Relaxed structures from a DFT study of an adlayer of AlF on Ir(111)

They can include metastable forms and reference structures, such as a clean host or a free molecule. Learned potentials proposed many of the starting structures, and made any amorphous part.

A slab (Al12F12Ir96), relaxed in rev-vdW-DF2 with the first 64 atoms held:
120
Lattice="10.9144 0 0 -5.4572 9.4522 0 0 0 27.5" pbc="T T F"
Ir 1.364 0.788 6
Ir 4.093 0.788 6
Ir 6.822 0.788 6
Ir 9.55 0.788 6
Ir 0 3.151 6
Ir 2.729 3.151 6
Ir 5.457 3.151 6
Ir 8.186 3.151 6
Ir -1.364 5.514 6
Ir 1.364 5.514 6
Ir 4.093 5.514 6
Ir 6.822 5.514 6
Ir -2.729 7.877 6
Ir 0 7.877 6
Ir 2.729 7.877 6
Ir 5.457 7.877 6
Ir 0 0 8.228
Ir 2.729 0 8.228
Ir 5.457 0 8.228
Ir 8.186 0 8.228
Ir -1.364 2.363 8.228
Ir 1.364 2.363 8.228
Ir 4.093 2.363 8.228
Ir 6.822 2.363 8.228
Ir -2.729 4.726 8.228
Ir 0 4.726 8.228
Ir 2.729 4.726 8.228
Ir 5.457 4.726 8.228
Ir -4.093 7.089 8.228
Ir -1.364 7.089 8.228
Ir 1.364 7.089 8.228
Ir 4.093 7.089 8.228
Ir 0 1.575 10.456
Ir 2.729 1.575 10.456
Ir 5.457 1.575 10.456
Ir 8.186 1.575 10.456
Ir -1.364 3.938 10.456
Ir 1.364 3.938 10.456
Ir 4.093 3.938 10.456
Ir 6.822 3.938 10.456
Ir -2.729 6.301 10.456
Ir 0 6.301 10.456
Ir 2.729 6.301 10.456
Ir 5.457 6.301 10.456
Ir -4.093 8.665 10.456
Ir -1.364 8.665 10.456
Ir 1.364 8.665 10.456
Ir 4.093 8.665 10.456
Ir 1.364 0.788 12.684
Ir 4.093 0.788 12.684
Ir 6.822 0.788 12.684
Ir 9.55 0.788 12.684
Ir 0 3.151 12.684
Ir 2.729 3.151 12.684
Ir 5.457 3.151 12.684
Ir 8.186 3.151 12.684
Ir -1.364 5.514 12.684
Ir 1.364 5.514 12.684
Ir 4.093 5.514 12.684
Ir 6.822 5.514 12.684
Ir -2.729 7.877 12.684
Ir 0 7.877 12.684
Ir 2.729 7.877 12.684
Ir 5.457 7.877 12.684
Ir 2.725 0.002 14.931
Ir 5.456 0.001 14.864
Ir 10.91 0.002 14.948
Ir -1.344 2.352 14.882
Ir 1.36 2.365 14.949
Ir 4.09 2.365 14.931
Ir 6.821 2.364 14.864
Ir -2.73 4.727 14.864
Ir 0.02 4.715 14.882
Ir 2.725 4.728 14.949
Ir 5.454 4.728 14.931
Ir -1.365 7.09 14.864
Ir 1.384 7.078 14.882
Ir 4.089 7.091 14.948
Ir 6.818 7.091 14.931
Ir 2.748 9.441 14.882
Ir 5.499 1.551 17.146
Ir 8.173 1.583 17.058
Ir -1.378 3.946 17.059
Ir 6.862 3.915 17.144
Ir -2.688 6.278 17.146
Ir -0.014 6.309 17.059
Ir -1.324 8.641 17.145
Ir 1.351 8.672 17.058
Ir 2.772 1.55 17.218
Ir 4.136 3.913 17.218
Ir 5.501 6.277 17.218
Ir -4.05 8.639 17.217
Ir 0.006 1.572 17.332
Ir 1.37 3.935 17.334
Ir 2.735 6.298 17.333
Ir 4.098 8.662 17.334
Al 7.928 0.149 19.034
Al 9.294 2.511 19.034
Al -0.258 4.875 19.034
Al 1.108 7.237 19.034
Al 4.191 0.73 19.098
Al 5.556 3.095 19.098
Al 6.92 5.457 19.097
Al -2.63 7.82 19.097
Al 1.55 2.256 19.191
Al 2.914 4.619 19.191
Al 4.279 6.982 19.191
Al -5.271 9.345 19.191
F 8.595 1.34 20.32
F -0.956 3.703 20.32
F 0.408 6.066 20.32
F 1.773 8.429 20.32
F 4.9 1.898 20.366
F 6.264 4.261 20.367
F -3.286 6.624 20.367
F -1.922 8.986 20.367
F 0.972 1.015 20.454
F 2.339 3.376 20.454
F 3.701 5.74 20.454
F 5.066 8.103 20.454

A slab (Al12F12Ir96), relaxed in rev-vdW-DF2 with the first 64 atoms held:
120
Lattice="10.9144 0 0 -5.4572 9.4522 0 0 0 27.5" pbc="T T F"
Ir 1.364 0.788 6
Ir 4.093 0.788 6
Ir 6.822 0.788 6
Ir 9.55 0.788 6
Ir 0 3.151 6
Ir 2.729 3.151 6
Ir 5.457 3.151 6
Ir 8.186 3.151 6
Ir -1.364 5.514 6
Ir 1.364 5.514 6
Ir 4.093 5.514 6
Ir 6.822 5.514 6
Ir -2.729 7.877 6
Ir 0 7.877 6
Ir 2.729 7.877 6
Ir 5.457 7.877 6
Ir 0 0 8.228
Ir 2.729 0 8.228
Ir 5.457 0 8.228
Ir 8.186 0 8.228
Ir -1.364 2.363 8.228
Ir 1.364 2.363 8.228
Ir 4.093 2.363 8.228
Ir 6.822 2.363 8.228
Ir -2.729 4.726 8.228
Ir 0 4.726 8.228
Ir 2.729 4.726 8.228
Ir 5.457 4.726 8.228
Ir -4.093 7.089 8.228
Ir -1.364 7.089 8.228
Ir 1.364 7.089 8.228
Ir 4.093 7.089 8.228
Ir 0 1.575 10.456
Ir 2.729 1.575 10.456
Ir 5.457 1.575 10.456
Ir 8.186 1.575 10.456
Ir -1.364 3.938 10.456
Ir 1.364 3.938 10.456
Ir 4.093 3.938 10.456
Ir 6.822 3.938 10.456
Ir -2.729 6.301 10.456
Ir 0 6.301 10.456
Ir 2.729 6.301 10.456
Ir 5.457 6.301 10.456
Ir -4.093 8.665 10.456
Ir -1.364 8.665 10.456
Ir 1.364 8.665 10.456
Ir 4.093 8.665 10.456
Ir 1.364 0.788 12.684
Ir 4.093 0.788 12.684
Ir 6.822 0.788 12.684
Ir 9.55 0.788 12.684
Ir 0 3.151 12.684
Ir 2.729 3.151 12.684
Ir 5.457 3.151 12.684
Ir 8.186 3.151 12.684
Ir -1.364 5.514 12.684
Ir 1.364 5.514 12.684
Ir 4.093 5.514 12.684
Ir 6.822 5.514 12.684
Ir -2.729 7.877 12.684
Ir 0 7.877 12.684
Ir 2.729 7.877 12.684
Ir 5.457 7.877 12.684
Ir 2.728 0 14.924
Ir 8.178 0.002 14.895
Ir 1.372 2.354 14.856
Ir 4.101 2.368 14.898
Ir 6.834 2.372 14.909
Ir 9.547 2.362 14.912
Ir -2.723 4.721 14.943
Ir -0.008 4.73 14.908
Ir 2.747 4.718 14.861
Ir 5.473 4.732 14.942
Ir -1.363 7.086 14.934
Ir 1.35 7.09 14.896
Ir 4.109 7.08 14.856
Ir 6.82 7.078 14.929
Ir -5.439 9.446 14.881
Ir -0.004 9.438 14.93
Ir 1.384 3.93 17.037
Ir 2.73 6.296 17.021
Ir 4.091 8.663 17.023
Ir 0.009 1.568 17.117
Ir 5.491 1.565 17.112
Ir 2.732 1.585 17.189
Ir -1.345 3.924 17.197
Ir 4.094 3.951 17.179
Ir -2.701 6.286 17.196
Ir 1.373 8.648 17.204
Ir -4.101 8.675 17.194
Ir -1.367 8.664 17.232
Ir 8.212 1.533 17.317
Ir 6.88 3.902 17.274
Ir 5.43 6.318 17.327
Ir 0.067 6.261 17.403
Al 1.753 5.289 19.049
Al 3.751 7.282 19.022
Al 9.826 0.578 19.061
Al 4.216 2.313 19.069
Al 1.147 2.535 19.063
Al -3.989 7.059 19.142
Al 2.616 0.08 19.196
Al 6.667 0.856 19.156
Al 5.561 4.672 19.164
Al -1.458 5.53 19.18
Al -0.115 7.931 19.205
Al 8.387 3.013 19.299
F 1.474 1.236 20.305
F 9.687 1.913 20.296
F 1.323 3.955 20.283
F 2.766 6.28 20.273
F 4.152 8.624 20.273
F 7.177 2.097 20.415
F 4.793 3.553 20.391
F 6.343 5.804 20.416
F -3.321 8.183 20.416
F 0.653 9.065 20.431
F -2.107 4.398 20.457
F -0.89 6.794 20.453

A slab (Al13F13Ir96), relaxed in rev-vdW-DF2 with the first 64 atoms held:
122
Lattice="10.9144 0 0 -5.4572 9.4522 0 0 0 27.5" pbc="T T F"
Ir 1.364 0.788 6
Ir 4.093 0.788 6
Ir 6.822 0.788 6
Ir 9.55 0.788 6
Ir 0 3.151 6
Ir 2.729 3.151 6
Ir 5.457 3.151 6
Ir 8.186 3.151 6
Ir -1.364 5.514 6
Ir 1.364 5.514 6
Ir 4.093 5.514 6
Ir 6.822 5.514 6
Ir -2.729 7.877 6
Ir 0 7.877 6
Ir 2.729 7.877 6
Ir 5.457 7.877 6
Ir 0 0 8.228
Ir 2.729 0 8.228
Ir 5.457 0 8.228
Ir 8.186 0 8.228
Ir -1.364 2.363 8.228
Ir 1.364 2.363 8.228
Ir 4.093 2.363 8.228
Ir 6.822 2.363 8.228
Ir -2.729 4.726 8.228
Ir 0 4.726 8.228
Ir 2.729 4.726 8.228
Ir 5.457 4.726 8.228
Ir -4.093 7.089 8.228
Ir -1.364 7.089 8.228
Ir 1.364 7.089 8.228
Ir 4.093 7.089 8.228
Ir 0 1.575 10.456
Ir 2.729 1.575 10.456
Ir 5.457 1.575 10.456
Ir 8.186 1.575 10.456
Ir -1.364 3.938 10.456
Ir 1.364 3.938 10.456
Ir 4.093 3.938 10.456
Ir 6.822 3.938 10.456
Ir -2.729 6.301 10.456
Ir 0 6.301 10.456
Ir 2.729 6.301 10.456
Ir 5.457 6.301 10.456
Ir -4.093 8.665 10.456
Ir -1.364 8.665 10.456
Ir 1.364 8.665 10.456
Ir 4.093 8.665 10.456
Ir 1.364 0.788 12.684
Ir 4.093 0.788 12.684
Ir 6.822 0.788 12.684
Ir 9.55 0.788 12.684
Ir 0 3.151 12.684
Ir 2.729 3.151 12.684
Ir 5.457 3.151 12.684
Ir 8.186 3.151 12.684
Ir -1.364 5.514 12.684
Ir 1.364 5.514 12.684
Ir 4.093 5.514 12.684
Ir 6.822 5.514 12.684
Ir -2.729 7.877 12.684
Ir 0 7.877 12.684
Ir 2.729 7.877 12.684
Ir 5.457 7.877 12.684
Ir 2.728 0.002 14.889
Ir 5.479 0.011 14.869
Ir 8.199 -0.001 14.927
Ir 1.364 2.355 14.901
Ir 4.093 2.362 14.908
Ir 6.84 2.365 14.906
Ir 9.552 2.351 14.918
Ir -0.002 4.714 14.911
Ir 2.744 4.716 14.91
Ir 5.47 4.727 14.924
Ir 8.185 4.72 14.899
Ir -1.364 7.072 14.858
Ir 1.375 7.094 14.9
Ir 4.103 7.09 14.909
Ir 6.814 7.085 14.909
Ir 5.457 9.45 14.912
Ir -1.346 8.661 17.027
Ir 5.479 1.587 17.115
Ir 1.374 3.947 17.14
Ir 0.002 6.305 17.121
Ir 2.714 6.284 17.116
Ir 2.741 1.566 17.224
Ir 8.169 1.577 17.213
Ir -1.359 3.93 17.175
Ir 4.101 3.922 17.182
Ir 6.84 3.915 17.194
Ir -2.705 6.291 17.175
Ir 5.455 6.288 17.248
Ir -4.068 8.673 17.166
Ir 1.35 8.662 17.188
Ir 0.01 1.587 17.251
Ir 4.085 8.649 17.254
Al 1.315 5.541 19.023
Al 5.457 0.096 19.132
Al 3.885 6.923 19.149
Al -4.024 7.114 19.123
Al -1.252 7.079 19.114
Al -1.377 2.423 19.192
Al 4.145 2.358 19.199
Al 1.396 2.584 19.183
Al 5.433 4.647 19.189
Al -2.632 4.691 19.189
Al -5.425 9.445 19.158
Al -2.576 9.374 19.189
Al 2.636 9.39 19.208
F 1.355 0.726 20.273
F 9.537 0.785 20.288
F 2.756 2.9 20.328
F 0.028 2.954 20.304
F 5.306 3.241 20.327
F 8.401 3.277 20.334
F 6.858 5.491 20.271
F 4.294 5.607 20.306
F -1.506 5.693 20.296
F 2.96 7.933 20.318
F 5.608 7.925 20.292
F 6.773 0.42 20.379
F 1.354 5.602 20.69

A slab (Al13F13Ir96), relaxed in rev-vdW-DF2 with the first 64 atoms held:
122
Lattice="10.9144 0 0 -5.4572 9.4522 0 0 0 27.5" pbc="T T F"
Ir 1.364 0.788 6
Ir 4.093 0.788 6
Ir 6.822 0.788 6
Ir 9.55 0.788 6
Ir 0 3.151 6
Ir 2.729 3.151 6
Ir 5.457 3.151 6
Ir 8.186 3.151 6
Ir -1.364 5.514 6
Ir 1.364 5.514 6
Ir 4.093 5.514 6
Ir 6.822 5.514 6
Ir -2.729 7.877 6
Ir 0 7.877 6
Ir 2.729 7.877 6
Ir 5.457 7.877 6
Ir 0 0 8.228
Ir 2.729 0 8.228
Ir 5.457 0 8.228
Ir 8.186 0 8.228
Ir -1.364 2.363 8.228
Ir 1.364 2.363 8.228
Ir 4.093 2.363 8.228
Ir 6.822 2.363 8.228
Ir -2.729 4.726 8.228
Ir 0 4.726 8.228
Ir 2.729 4.726 8.228
Ir 5.457 4.726 8.228
Ir -4.093 7.089 8.228
Ir -1.364 7.089 8.228
Ir 1.364 7.089 8.228
Ir 4.093 7.089 8.228
Ir 0 1.575 10.456
Ir 2.729 1.575 10.456
Ir 5.457 1.575 10.456
Ir 8.186 1.575 10.456
Ir -1.364 3.938 10.456
Ir 1.364 3.938 10.456
Ir 4.093 3.938 10.456
Ir 6.822 3.938 10.456
Ir -2.729 6.301 10.456
Ir 0 6.301 10.456
Ir 2.729 6.301 10.456
Ir 5.457 6.301 10.456
Ir -4.093 8.665 10.456
Ir -1.364 8.665 10.456
Ir 1.364 8.665 10.456
Ir 4.093 8.665 10.456
Ir 1.364 0.788 12.684
Ir 4.093 0.788 12.684
Ir 6.822 0.788 12.684
Ir 9.55 0.788 12.684
Ir 0 3.151 12.684
Ir 2.729 3.151 12.684
Ir 5.457 3.151 12.684
Ir 8.186 3.151 12.684
Ir -1.364 5.514 12.684
Ir 1.364 5.514 12.684
Ir 4.093 5.514 12.684
Ir 6.822 5.514 12.684
Ir -2.729 7.877 12.684
Ir 0 7.877 12.684
Ir 2.729 7.877 12.684
Ir 5.457 7.877 12.684
Ir 5.476 0.002 14.894
Ir 1.358 2.36 14.894
Ir 4.094 2.362 14.907
Ir 6.839 2.36 14.892
Ir 9.551 2.352 14.911
Ir 0.007 4.724 14.898
Ir 2.739 4.732 14.907
Ir 5.456 4.731 14.909
Ir 8.184 4.711 14.873
Ir -1.348 7.076 14.871
Ir 1.374 7.095 14.917
Ir 4.097 7.092 14.922
Ir 6.817 7.085 14.912
Ir 2.737 9.448 14.938
Ir 5.454 9.445 14.915
Ir -2.725 9.451 14.91
Ir 5.476 1.591 17.106
Ir -1.328 3.936 17.148
Ir 1.373 3.932 17.085
Ir 6.805 3.906 17.139
Ir -2.709 6.28 17.105
Ir -1.347 8.664 17.089
Ir 0.03 1.587 17.19
Ir 2.724 1.576 17.154
Ir 8.175 1.603 17.199
Ir 4.07 3.925 17.198
Ir 0.003 6.271 17.165
Ir 2.729 6.273 17.167
Ir 5.478 6.286 17.246
Ir -4.059 8.669 17.214
Ir 1.349 8.658 17.296
Ir 4.098 8.667 17.27
Al 8.161 4.602 19.037
Al -1.374 7.139 19.111
Al 0.091 0.08 19.164
Al 2.82 0.051 19.212
Al 8.135 0.109 19.175
Al 5.445 0.208 19.164
Al 4.043 2.374 19.186
Al -1.198 2.505 19.159
Al 5.41 4.616 19.173
Al 1.341 6.815 19.174
Al 4.068 6.989 19.156
Al -3.957 7.094 19.16
Al 1.481 3.819 19.447
F 9.56 0.805 20.321
F 0.119 3.077 20.337
F 5.285 3.212 20.306
F 8.558 3.395 20.327
F 1.46 5.375 20.335
F 6.869 5.407 20.271
F 4.301 5.597 20.301
F 2.747 7.742 20.287
F 5.478 7.864 20.274
F 1.392 0.548 20.356
F 6.825 0.508 20.385
F 2.761 3.043 20.389
F 0.027 7.463 20.357

A slab (Al13F13Ir96), relaxed in rev-vdW-DF2 with the first 64 atoms held:
122
Lattice="10.9144 0 0 -5.4572 9.4522 0 0 0 27.5" pbc="T T F"
Ir 1.364 0.788 6
Ir 4.093 0.788 6
Ir 6.822 0.788 6
Ir 9.55 0.788 6
Ir 0 3.151 6
Ir 2.729 3.151 6
Ir 5.457 3.151 6
Ir 8.186 3.151 6
Ir -1.364 5.514 6
Ir 1.364 5.514 6
Ir 4.093 5.514 6
Ir 6.822 5.514 6
Ir -2.729 7.877 6
Ir 0 7.877 6
Ir 2.729 7.877 6
Ir 5.457 7.877 6
Ir 0 0 8.228
Ir 2.729 0 8.228
Ir 5.457 0 8.228
Ir 8.186 0 8.228
Ir -1.364 2.363 8.228
Ir 1.364 2.363 8.228
Ir 4.093 2.363 8.228
Ir 6.822 2.363 8.228
Ir -2.729 4.726 8.228
Ir 0 4.726 8.228
Ir 2.729 4.726 8.228
Ir 5.457 4.726 8.228
Ir -4.093 7.089 8.228
Ir -1.364 7.089 8.228
Ir 1.364 7.089 8.228
Ir 4.093 7.089 8.228
Ir 0 1.575 10.456
Ir 2.729 1.575 10.456
Ir 5.457 1.575 10.456
Ir 8.186 1.575 10.456
Ir -1.364 3.938 10.456
Ir 1.364 3.938 10.456
Ir 4.093 3.938 10.456
Ir 6.822 3.938 10.456
Ir -2.729 6.301 10.456
Ir 0 6.301 10.456
Ir 2.729 6.301 10.456
Ir 5.457 6.301 10.456
Ir -4.093 8.665 10.456
Ir -1.364 8.665 10.456
Ir 1.364 8.665 10.456
Ir 4.093 8.665 10.456
Ir 1.364 0.788 12.684
Ir 4.093 0.788 12.684
Ir 6.822 0.788 12.684
Ir 9.55 0.788 12.684
Ir 0 3.151 12.684
Ir 2.729 3.151 12.684
Ir 5.457 3.151 12.684
Ir 8.186 3.151 12.684
Ir -1.364 5.514 12.684
Ir 1.364 5.514 12.684
Ir 4.093 5.514 12.684
Ir 6.822 5.514 12.684
Ir -2.729 7.877 12.684
Ir 0 7.877 12.684
Ir 2.729 7.877 12.684
Ir 5.457 7.877 12.684
Ir -0.002 0.006 14.908
Ir 2.727 0.003 14.889
Ir 5.485 0.007 14.869
Ir 8.195 0.005 14.916
Ir -1.357 2.362 14.925
Ir 1.362 2.36 14.916
Ir 4.095 2.367 14.915
Ir 6.829 2.362 14.908
Ir 0.006 4.717 14.917
Ir 2.734 4.716 14.916
Ir 5.461 4.719 14.919
Ir 8.192 4.708 14.897
Ir -1.361 7.066 14.861
Ir 1.374 7.083 14.901
Ir 4.102 7.089 14.905
Ir 6.819 7.09 14.9
Ir -1.352 8.644 17.018
Ir -2.731 6.278 17.095
Ir 2.739 6.298 17.087
Ir 2.738 1.554 17.199
Ir 5.473 1.575 17.183
Ir 4.084 3.95 17.21
Ir -1.369 3.974 17.182
Ir 1.391 3.952 17.2
Ir 6.844 3.955 17.176
Ir 0.016 6.318 17.175
Ir 5.455 6.311 17.189
Ir 1.369 8.63 17.165
Ir 4.102 8.632 17.17
Ir -4.072 8.653 17.199
Ir 0.006 1.575 17.265
Ir 8.195 1.567 17.252
Al 4.084 2.341 19.146
Al -1.39 2.496 19.143
Al -1.448 6.996 19.107
Al -0.039 9.385 19.082
Al 1.431 2.414 19.174
Al 6.89 2.457 19.152
Al 5.393 4.819 19.161
Al 0.153 4.886 19.171
Al 6.866 7.002 19.185
Al 2.716 9.215 19.153
Al -2.586 9.322 19.162
Al 5.444 9.343 19.168
Al 2.807 6.226 19.451
F 6.859 0.642 20.282
F 9.537 0.637 20.275
F 1.259 0.845 20.285
F 2.783 2.881 20.346
F 5.51 3.114 20.317
F 0.004 3.186 20.315
F 6.634 5.553 20.297
F -1.013 5.715 20.348
F 2.746 7.794 20.344
F 5.705 7.955 20.315
F 8.212 2.907 20.351
F 4.11 5.438 20.366
F 1.477 5.45 20.351

A slab (Al14F14Ir96), relaxed in rev-vdW-DF2 with the first 64 atoms held:
124
Lattice="10.9144 0 0 -5.4572 9.4522 0 0 0 27.5" pbc="T T F"
Ir 1.364 0.788 6
Ir 4.093 0.788 6
Ir 6.822 0.788 6
Ir 9.55 0.788 6
Ir 0 3.151 6
Ir 2.729 3.151 6
Ir 5.457 3.151 6
Ir 8.186 3.151 6
Ir -1.364 5.514 6
Ir 1.364 5.514 6
Ir 4.093 5.514 6
Ir 6.822 5.514 6
Ir -2.729 7.877 6
Ir 0 7.877 6
Ir 2.729 7.877 6
Ir 5.457 7.877 6
Ir 0 0 8.228
Ir 2.729 0 8.228
Ir 5.457 0 8.228
Ir 8.186 0 8.228
Ir -1.364 2.363 8.228
Ir 1.364 2.363 8.228
Ir 4.093 2.363 8.228
Ir 6.822 2.363 8.228
Ir -2.729 4.726 8.228
Ir 0 4.726 8.228
Ir 2.729 4.726 8.228
Ir 5.457 4.726 8.228
Ir -4.093 7.089 8.228
Ir -1.364 7.089 8.228
Ir 1.364 7.089 8.228
Ir 4.093 7.089 8.228
Ir 0 1.575 10.456
Ir 2.729 1.575 10.456
Ir 5.457 1.575 10.456
Ir 8.186 1.575 10.456
Ir -1.364 3.938 10.456
Ir 1.364 3.938 10.456
Ir 4.093 3.938 10.456
Ir 6.822 3.938 10.456
Ir -2.729 6.301 10.456
Ir 0 6.301 10.456
Ir 2.729 6.301 10.456
Ir 5.457 6.301 10.456
Ir -4.093 8.665 10.456
Ir -1.364 8.665 10.456
Ir 1.364 8.665 10.456
Ir 4.093 8.665 10.456
Ir 1.364 0.788 12.684
Ir 4.093 0.788 12.684
Ir 6.822 0.788 12.684
Ir 9.55 0.788 12.684
Ir 0 3.151 12.684
Ir 2.729 3.151 12.684
Ir 5.457 3.151 12.684
Ir 8.186 3.151 12.684
Ir -1.364 5.514 12.684
Ir 1.364 5.514 12.684
Ir 4.093 5.514 12.684
Ir 6.822 5.514 12.684
Ir -2.729 7.877 12.684
Ir 0 7.877 12.684
Ir 2.729 7.877 12.684
Ir 5.457 7.877 12.684
Ir 2.745 0.009 14.881
Ir 5.468 0.004 14.905
Ir 10.906 0.001 14.867
Ir 1.377 2.362 14.908
Ir 4.104 2.364 14.921
Ir 6.82 2.359 14.912
Ir 9.546 2.358 14.906
Ir 0.005 4.736 14.909
Ir 2.738 4.729 14.903
Ir 5.458 4.712 14.896
Ir 8.183 4.719 14.886
Ir -4.09 7.086 14.895
Ir -1.359 7.088 14.912
Ir 1.37 7.089 14.922
Ir 4.089 7.081 14.909
Ir 2.723 9.448 14.897
Ir 0.009 1.566 17.146
Ir -1.344 3.928 17.14
Ir 1.354 3.927 17.126
Ir 5.48 6.292 17.144
Ir -4.091 8.678 17.078
Ir 2.722 1.556 17.18
Ir 8.209 1.57 17.154
Ir 4.081 3.933 17.236
Ir 6.856 3.936 17.23
Ir -2.73 6.283 17.183
Ir -0.007 6.289 17.191
Ir -1.356 8.662 17.17
Ir 4.12 8.671 17.171
Ir 5.466 1.575 17.254
Ir 2.739 6.281 17.253
Ir 1.384 8.653 17.259
Al 0.008 3.117 19.022
Al 8.296 0.068 19.138
Al 6.951 2.378 19.136
Al 5.479 4.727 19.139
Al 4.201 7.125 19.139
Al -2.795 9.394 19.147
Al 0.007 9.441 19.147
Al 0.045 0.139 19.179
Al 3.981 2.354 19.154
Al -2.506 4.62 19.194
Al 2.52 4.597 19.17
Al 1.33 6.983 19.166
Al -1.449 7.065 19.154
Al -4.108 7.176 19.162
F 1.409 0.616 20.331
F 9.583 0.592 20.332
F 4.178 0.826 20.343
F 6.875 0.801 20.319
F 5.484 3.141 20.263
F 2.906 3.239 20.342
F 8.072 3.207 20.322
F 6.803 5.427 20.269
F 4.195 5.543 20.284
F -1.528 5.655 20.348
F 0.079 7.911 20.345
F 2.754 7.885 20.269
F 1.549 5.608 20.351
F 0.014 3.176 20.69

A slab (Al14F14Ir96), relaxed in rev-vdW-DF2 with the first 64 atoms held:
124
Lattice="10.9144 0 0 -5.4572 9.4522 0 0 0 27.5" pbc="T T F"
Ir 1.364 0.788 6
Ir 4.093 0.788 6
Ir 6.822 0.788 6
Ir 9.55 0.788 6
Ir 0 3.151 6
Ir 2.729 3.151 6
Ir 5.457 3.151 6
Ir 8.186 3.151 6
Ir -1.364 5.514 6
Ir 1.364 5.514 6
Ir 4.093 5.514 6
Ir 6.822 5.514 6
Ir -2.729 7.877 6
Ir 0 7.877 6
Ir 2.729 7.877 6
Ir 5.457 7.877 6
Ir 0 0 8.228
Ir 2.729 0 8.228
Ir 5.457 0 8.228
Ir 8.186 0 8.228
Ir -1.364 2.363 8.228
Ir 1.364 2.363 8.228
Ir 4.093 2.363 8.228
Ir 6.822 2.363 8.228
Ir -2.729 4.726 8.228
Ir 0 4.726 8.228
Ir 2.729 4.726 8.228
Ir 5.457 4.726 8.228
Ir -4.093 7.089 8.228
Ir -1.364 7.089 8.228
Ir 1.364 7.089 8.228
Ir 4.093 7.089 8.228
Ir 0 1.575 10.456
Ir 2.729 1.575 10.456
Ir 5.457 1.575 10.456
Ir 8.186 1.575 10.456
Ir -1.364 3.938 10.456
Ir 1.364 3.938 10.456
Ir 4.093 3.938 10.456
Ir 6.822 3.938 10.456
Ir -2.729 6.301 10.456
Ir 0 6.301 10.456
Ir 2.729 6.301 10.456
Ir 5.457 6.301 10.456
Ir -4.093 8.665 10.456
Ir -1.364 8.665 10.456
Ir 1.364 8.665 10.456
Ir 4.093 8.665 10.456
Ir 1.364 0.788 12.684
Ir 4.093 0.788 12.684
Ir 6.822 0.788 12.684
Ir 9.55 0.788 12.684
Ir 0 3.151 12.684
Ir 2.729 3.151 12.684
Ir 5.457 3.151 12.684
Ir 8.186 3.151 12.684
Ir -1.364 5.514 12.684
Ir 1.364 5.514 12.684
Ir 4.093 5.514 12.684
Ir 6.822 5.514 12.684
Ir -2.729 7.877 12.684
Ir 0 7.877 12.684
Ir 2.729 7.877 12.684
Ir 5.457 7.877 12.684
Ir 5.463 -0.001 14.921
Ir 1.376 2.357 14.91
Ir 4.102 2.36 14.918
Ir 6.818 2.356 14.902
Ir 9.549 2.358 14.909
Ir -2.728 4.728 14.897
Ir 0.005 4.733 14.909
Ir 2.733 4.726 14.899
Ir 5.451 4.706 14.875
Ir -4.088 7.089 14.893
Ir -1.356 7.096 14.904
Ir 1.369 7.093 14.915
Ir 4.078 7.088 14.876
Ir -5.453 9.447 14.896
Ir -2.716 9.45 14.906
Ir 2.725 9.447 14.901
Ir 5.458 6.291 17.041
Ir 0.012 1.576 17.149
Ir -1.348 3.933 17.15
Ir 1.359 3.928 17.138
Ir 2.726 1.577 17.167
Ir 5.473 1.585 17.249
Ir 8.211 1.577 17.167
Ir 4.095 3.947 17.242
Ir 6.847 3.94 17.178
Ir -2.724 6.294 17.195
Ir 0.01 6.287 17.168
Ir 2.746 6.282 17.238
Ir -4.088 8.657 17.198
Ir -1.357 8.659 17.249
Ir 1.39 8.657 17.248
Ir 4.117 8.668 17.177
Al -0.009 3.135 19.033
Al 5.484 0.001 19.136
Al 8.292 0.07 19.139
Al 4.017 2.392 19.146
Al 6.948 2.397 19.139
Al 5.537 4.794 19.132
Al -1.334 6.993 19.149
Al 1.365 6.987 19.145
Al 4.205 7.101 19.129
Al 0.031 0.143 19.17
Al 2.674 0.054 19.15
Al 2.544 4.604 19.184
Al -2.585 4.663 19.172
Al 6.757 7.039 19.161
F 1.386 0.573 20.345
F 9.579 0.572 20.341
F 4.136 0.804 20.325
F 6.851 0.79 20.326
F 5.474 3.134 20.269
F 2.9 3.22 20.336
F 8.028 3.259 20.34
F 4.108 5.508 20.269
F -1.528 5.618 20.344
F 1.524 5.607 20.334
F -2.592 7.942 20.286
F 0.049 7.886 20.324
F 2.737 7.877 20.268
F 0.015 3.146 20.701
